Relaxed structures from a DFT study of an adlayer of acac on Co/Si-terminated CoSi(100)

They can include metastable forms and reference structures, such as a clean host or a free molecule. Learned potentials proposed many of the starting structures, and made any amorphous part.

A slab (C40Co64H56O16Si64), relaxed in rev-vdW-DF2 with the first 64 atoms held:
240
Lattice="12.4992 0 0 0 12.4992 0 0 0 27.5" pbc="T T F"
Co 0 2.219 6
Co 6.25 2.219 6
Co 3.125 5.344 6
Co 9.374 5.344 6
Co 0 8.469 6
Co 6.25 8.469 6
Co 3.125 11.594 6
Co 9.374 11.594 6
Si 0.983 0 6.055
Si 7.232 0 6.055
Si 4.107 3.125 6.055
Si 10.357 3.125 6.055
Si 0.983 6.25 6.055
Si 7.232 6.25 6.055
Si 4.107 9.374 6.055
Si 10.357 9.374 6.055
Si 4.687 0.58 6.874
Si 10.937 0.58 6.874
Co 2.468 1.562 6.929
Co 8.718 1.562 6.929
Si 1.562 3.704 6.874
Si 7.812 3.704 6.874
Co 5.593 4.687 6.929
Co 11.842 4.687 6.929
Si 4.687 6.829 6.874
Si 10.937 6.829 6.874
Co 2.468 7.812 6.929
Co 8.718 7.812 6.929
Si 1.562 9.954 6.874
Si 7.812 9.954 6.874
Co 5.593 10.937 6.929
Co 11.842 10.937 6.929
Co 4.687 2.468 8.21
Co 10.937 2.468 8.21
Co 1.562 5.593 8.21
Co 7.812 5.593 8.21
Co 4.687 8.718 8.21
Co 10.937 8.718 8.21
Co 1.562 11.842 8.21
Co 7.812 11.842 8.21
Si 0.58 1.562 8.264
Si 6.829 1.562 8.264
Si 3.704 4.687 8.264
Si 9.954 4.687 8.264
Si 0.58 7.812 8.264
Si 6.829 7.812 8.264
Si 3.704 10.937 8.264
Si 9.954 10.937 8.264
Co 5.344 0 9.138
Co 11.594 0 9.138
Si 3.125 0.983 9.084
Si 9.374 0.983 9.084
Co 2.219 3.125 9.138
Co 8.469 3.125 9.138
Si 0 4.107 9.084
Si 6.25 4.107 9.084
Co 5.344 6.25 9.138
Co 11.594 6.25 9.138
Si 3.125 7.232 9.084
Si 9.374 7.232 9.084
Co 2.219 9.374 9.138
Co 8.469 9.374 9.138
Si 0 10.357 9.084
Si 6.25 10.357 9.084
Co 0.017 2.229 10.425
Co 6.258 2.225 10.428
Co 3.146 5.35 10.418
Co 9.4 5.356 10.42
Co 0.026 8.454 10.409
Co 6.262 8.474 10.418
Co 3.151 11.604 10.414
Co 9.392 11.613 10.406
Si 0.988 -0.001 10.471
Si 7.233 0.023 10.461
Si 4.104 3.121 10.503
Si 10.361 3.117 10.509
Si 0.994 6.237 10.488
Si 7.236 6.24 10.482
Si 4.11 9.363 10.495
Si 10.362 9.352 10.476
Si 4.692 0.565 11.342
Si 10.974 0.561 11.325
Co 2.469 1.539 11.332
Co 8.741 1.54 11.34
Si 1.587 3.673 11.327
Si 7.834 3.671 11.312
Si 4.707 6.79 11.335
Si 10.95 6.778 11.348
Si 1.59 9.912 11.286
Si 7.817 9.953 11.277
Co 11.863 10.886 11.317
Co 5.581 10.952 11.329
Co 5.601 4.645 11.356
Co 11.842 4.682 11.353
Co 2.502 7.762 11.352
Co 8.728 7.778 11.375
Co 10.953 8.651 12.541
Co 1.591 11.813 12.537
Co 7.825 11.885 12.532
Co 4.691 2.444 12.606
Co 10.971 2.445 12.63
Co 1.617 5.568 12.585
Co 7.862 5.564 12.552
Co 4.724 8.72 12.605
Si 9.951 10.996 12.689
Si 0.582 1.479 12.834
Si 6.819 1.544 12.806
Si 0.588 7.746 12.784
Si 6.838 7.797 12.751
Si 3.734 10.939 12.829
Si 3.717 4.629 12.894
Si 9.981 4.677 12.869
Co 8.53 3.011 13.431
Co 5.414 6.137 13.449
Co 2.28 9.269 13.387
Co 8.556 9.371 13.382
Si 6.356 10.299 13.411
Si 0.083 4.028 13.46
Si 0.122 10.188 13.499
Co 11.618 12.321 13.465
Si 3.156 0.885 13.59
Si 9.451 0.867 13.641
Co 2.15 2.971 13.566
Si 6.395 4.013 13.586
Co 11.624 6.108 13.645
Si 3.256 7.132 13.646
Co 5.353 12.384 13.64
Si 9.418 7.111 13.683
O 9.555 9.694 15.082
O 8.881 0.481 15.224
H 7.483 7.196 15.211
O 2.599 0.394 15.293
O 8.609 3.196 15.341
O 2.76 6.835 15.271
O 2.334 9.637 15.263
O 5.565 6.117 15.396
C 8.51 7.564 15.411
C 8.471 9.071 15.425
C 12.488 9.871 15.425
O 11.41 11.94 15.388
O 5.336 0.599 15.463
C 6.364 3.898 15.539
O 11.801 6.704 15.47
H 12.089 8.832 15.535
H 11.047 1.74 15.634
C 1.814 2.64 15.552
H 4.609 8.531 15.613
H 5.704 3.03 15.741
O 3.633 4.167 15.822
H 7.341 10.843 15.785
C 1.952 1.243 15.985
H 0.841 2.96 15.981
C 1.363 9.873 16.01
C 11.596 10.883 16.027
C 7.696 3.524 16.12
C 5.806 5.142 16.143
H 11.834 4.16 16.15
H 6.502 9.312 16.247
C 7.459 9.837 16.208
H 5.112 10.68 16.339
C 2.789 3.5 16.395
C 9.296 0.809 16.46
C 3.162 7.226 16.487
C 10.551 1.599 16.602
C 4.274 8.206 16.605
C 5.106 0.231 16.702
O 9.128 5.705 16.733
C 11.841 6.203 16.676
C 8.798 6.881 16.722
H 10.349 2.594 16.999
C 11.835 4.861 16.992
H 0.664 12.429 16.983
H 5.128 7.791 17.148
C 5.004 11.423 17.128
C 1.353 0.737 17.248
H 5.035 2.325 17.195
H 1.679 5.99 17.234
H 3.957 9.078 17.175
H 7.538 12.447 17.195
H 11.245 1.123 17.297
H 7.774 9.973 17.254
H 9.902 10.931 17.311
H 0.007 8.098 17.36
C 10.979 10.727 17.381
C 8.478 0.419 17.488
C 2.471 6.675 17.535
C 1.658 10.066 17.464
C 7.92 3.47 17.599
C 5.604 5.318 17.618
H 2.588 10.643 17.569
C 5.046 1.358 17.7
C 11.936 7.254 17.75
H 0.808 1.516 17.792
H 8.938 3.158 17.827
H 4.627 5.788 17.768
H 11.162 9.735 17.802
H 2.143 0.288 17.869
C 2.628 3.552 17.885
H 1.83 9.064 17.892
H 7.786 4.456 18.046
H 6.37 5.985 18.04
C 8.5 7.606 18.024
H 10.936 7.612 18.02
H 0.847 10.529 18.029
H 7.204 2.782 18.064
H 1.726 4.126 18.133
H 7.444 7.923 18.064
H 9.078 8.534 18.128
H 11.384 11.486 18.069
H 5.631 4.37 18.159
H 4.147 1.29 18.322
H 2.476 2.568 18.334
C 11.791 4.262 18.306
H 5.902 1.296 18.391
H 3.485 4.044 18.351
O 12.175 3.081 18.467
C 5.146 10.928 18.493
H 12.435 6.891 18.652
O 5.7 9.83 18.692
C 8.581 0.642 18.922
H 8.717 6.942 18.87
C 2.607 6.798 18.977
H 10.381 1.885 19.204
H 4.647 7.572 19.245
H 10.492 5.733 19.296
C 11.223 4.954 19.531
H 3.385 8.746 19.507
H 3.664 12.19 19.526
H 10.59 0.179 19.564
O 7.556 0.501 19.613
C 9.868 1.01 19.625
C 3.632 7.682 19.646
O 1.829 6.141 19.694
C 4.609 11.658 19.712
H 12.046 5.392 20.117
H 5.354 12.382 20.073
H 10.752 4.181 20.153
H 4.458 10.911 20.502
H 9.641 1.188 20.683
H 3.628 7.462 20.72

A slab (C40Co64H56O16Si64), relaxed in rev-vdW-DF2 with the first 64 atoms held:
240
Lattice="12.4992 0 0 0 12.4992 0 0 0 27.5" pbc="T T F"
Co 0 2.219 6
Co 6.25 2.219 6
Co 3.125 5.344 6
Co 9.374 5.344 6
Co 0 8.469 6
Co 6.25 8.469 6
Co 3.125 11.594 6
Co 9.374 11.594 6
Si 0.983 0 6.055
Si 7.232 0 6.055
Si 4.107 3.125 6.055
Si 10.357 3.125 6.055
Si 0.983 6.25 6.055
Si 7.232 6.25 6.055
Si 4.107 9.374 6.055
Si 10.357 9.374 6.055
Si 4.687 0.58 6.874
Si 10.937 0.58 6.874
Co 2.468 1.562 6.929
Co 8.718 1.562 6.929
Si 1.562 3.704 6.874
Si 7.812 3.704 6.874
Co 5.593 4.687 6.929
Co 11.842 4.687 6.929
Si 4.687 6.829 6.874
Si 10.937 6.829 6.874
Co 2.468 7.812 6.929
Co 8.718 7.812 6.929
Si 1.562 9.954 6.874
Si 7.812 9.954 6.874
Co 5.593 10.937 6.929
Co 11.842 10.937 6.929
Co 4.687 2.468 8.21
Co 10.937 2.468 8.21
Co 1.562 5.593 8.21
Co 7.812 5.593 8.21
Co 4.687 8.718 8.21
Co 10.937 8.718 8.21
Co 1.562 11.842 8.21
Co 7.812 11.842 8.21
Si 0.58 1.562 8.264
Si 6.829 1.562 8.264
Si 3.704 4.687 8.264
Si 9.954 4.687 8.264
Si 0.58 7.812 8.264
Si 6.829 7.812 8.264
Si 3.704 10.937 8.264
Si 9.954 10.937 8.264
Co 5.344 0 9.138
Co 11.594 0 9.138
Si 3.125 0.983 9.084
Si 9.374 0.983 9.084
Co 2.219 3.125 9.138
Co 8.469 3.125 9.138
Si 0 4.107 9.084
Si 6.25 4.107 9.084
Co 5.344 6.25 9.138
Co 11.594 6.25 9.138
Si 3.125 7.232 9.084
Si 9.374 7.232 9.084
Co 2.219 9.374 9.138
Co 8.469 9.374 9.138
Si 0 10.357 9.084
Si 6.25 10.357 9.084
Co 0.009 2.225 10.415
Co 6.275 2.22 10.423
Co 3.144 5.357 10.418
Co 9.408 5.354 10.427
Co 0.018 8.454 10.407
Co 6.283 8.482 10.419
Co 3.15 11.608 10.416
Co 9.384 11.599 10.427
Si 0.978 0.003 10.457
Si 7.241 0.001 10.499
Si 4.112 3.127 10.473
Si 10.356 3.112 10.5
Si 0.995 6.232 10.496
Si 7.241 6.244 10.482
Si 4.11 9.371 10.473
Si 10.357 9.373 10.475
Si 10.942 0.534 11.345
Si 4.703 0.575 11.337
Co 2.47 1.542 11.317
Si 1.571 3.674 11.315
Si 7.833 3.678 11.316
Co 5.608 4.661 11.334
Si 4.704 6.79 11.329
Si 10.999 6.802 11.309
Si 1.566 9.922 11.276
Si 7.837 9.933 11.329
Co 11.841 10.902 11.327
Co 5.595 10.95 11.341
Co 8.73 1.53 11.372
Co 11.848 4.669 11.352
Co 2.481 7.77 11.354
Co 8.717 7.799 11.363
Co 4.709 2.478 12.546
Co 4.711 8.703 12.536
Co 10.946 8.714 12.544
Co 1.561 11.829 12.513
Co 10.962 2.434 12.598
Co 1.59 5.543 12.595
Co 7.85 5.579 12.576
Co 7.831 11.81 12.61
Si 0.572 1.503 12.781
Si 6.83 1.524 12.825
Si 3.712 4.682 12.806
Si 0.594 7.772 12.796
Si 6.808 7.781 12.784
Si 9.942 10.916 12.815
Si 3.722 10.972 12.764
Si 10.004 4.61 12.857
Si 9.518 7.01 13.399
Co 2.294 9.329 13.355
Si 3.123 0.834 13.538
Co 2.297 3 13.48
Co 8.486 3.036 13.45
Co 5.356 6.126 13.499
Si 0.123 10.205 13.543
Si 6.243 10.3 13.464
Co 11.617 12.338 13.494
Co 5.282 0.006 13.618
Si 0.03 3.957 13.589
Si 6.333 3.99 13.57
Co 11.631 6.122 13.576
Si 9.512 0.95 13.735
Si 3.248 7.22 13.664
Co 8.4 9.34 13.659
O 9.054 7.852 14.818
O 5.98 10.037 15.089
O 0.186 3.379 15.217
O 2.492 9.845 15.205
C 1.562 3.606 15.327
O 2.702 7.256 15.29
O 2.377 0.202 15.356
O 9.102 0.811 15.386
C 2.449 2.515 15.401
O 8.473 3.307 15.36
O 5.185 5.879 15.424
O 11.636 6.743 15.444
C 7.356 9.724 15.368
O 11.499 12.036 15.448
C 6.153 3.734 15.524
C 0.146 9.996 15.504
O 5.241 0.67 15.615
H 5.638 2.745 15.649
H 3.468 2.767 15.729
H 1.282 5.671 15.712
H 12.324 8.954 15.726
H 7.652 11.806 15.673
H 4.914 8.267 15.832
H 2.946 5.078 15.927
H 7.727 5.595 15.881
C 8.253 7.568 15.913
H 9.126 10.845 15.878
C 2.05 1.241 15.975
H 11.454 1.698 15.987
C 1.566 10.11 15.989
C 7.516 3.538 16.125
C 1.892 4.838 16.055
C 5.429 4.882 16.143
C 8.043 10.863 16.054
C 11.788 11.028 16.134
C 7.395 8.523 16.221
H 10.439 3.008 16.522
H 9.35 5.8 16.542
C 8.348 6.242 16.514
C 9.507 1.129 16.631
H 11.901 4.479 16.613
C 3.052 7.552 16.552
C 10.717 1.968 16.742
C 11.401 6.503 16.716
H 5.437 10.816 16.657
C 4.379 8.166 16.774
H 10.613 8.481 16.807
C 5.093 0.353 16.888
H 1.681 4.656 17.125
H 6.806 8.537 17.14
H 7.858 10.788 17.139
H 1.119 7.054 17.209
H 4.28 9.161 17.216
H 0.461 0.638 17.274
C 1.363 1.258 17.299
H 4.524 2.397 17.275
C 11.581 5.261 17.294
H 7.703 0.386 17.412
C 1.89 10.528 17.38
C 5.237 11.577 17.398
H 7.933 6.281 17.527
C 2.112 7.361 17.529
H 4.984 7.586 17.478
C 10.972 7.716 17.501
H 2.964 10.729 17.473
C 11.297 10.955 17.547
H 1.073 2.274 17.6
C 7.762 3.602 17.598
C 5.018 4.97 17.588
H 10.255 10.597 17.555
H 1.333 11.428 17.645
C 8.684 0.785 17.67
H 11.166 1.967 17.738
H 3.978 5.319 17.658
C 4.817 1.504 17.827
H 8.837 3.599 17.808
H 7.313 4.488 18.048
H 11.27 11.958 17.986
H 2.038 0.844 18.063
H 7.295 2.742 18.094
H 5.132 4.033 18.136
H 5.629 5.739 18.086
H 11.81 8.097 18.107
H 1.569 9.76 18.097
H 10.16 7.484 18.202
H 11.885 10.272 18.166
H 5.706 1.717 18.442
H 4.016 1.269 18.537
C 11.646 4.859 18.681
C 5.37 11.094 18.758
O 5.863 9.954 18.925
O 12.202 3.77 18.953
C 2.182 7.672 18.952
C 8.78 1.081 19.094
H 10.886 0.637 19.525
H 4.097 6.826 19.532
O 1.115 7.91 19.548
H 4.087 8.589 19.475
H 10.035 5.966 19.646
O 7.713 1.163 19.731
H 10.44 2.331 19.724
C 3.473 7.71 19.731
C 10.072 1.3 19.848
C 11.083 5.675 19.826
H 3.892 12.221 19.904
H 11.668 6.596 19.97
C 4.926 11.851 19.993
H 5.585 0.212 20.178
H 11.141 5.072 20.74
H 3.229 7.752 20.799
H 4.99 11.169 20.849
H 9.871 1.137 20.914
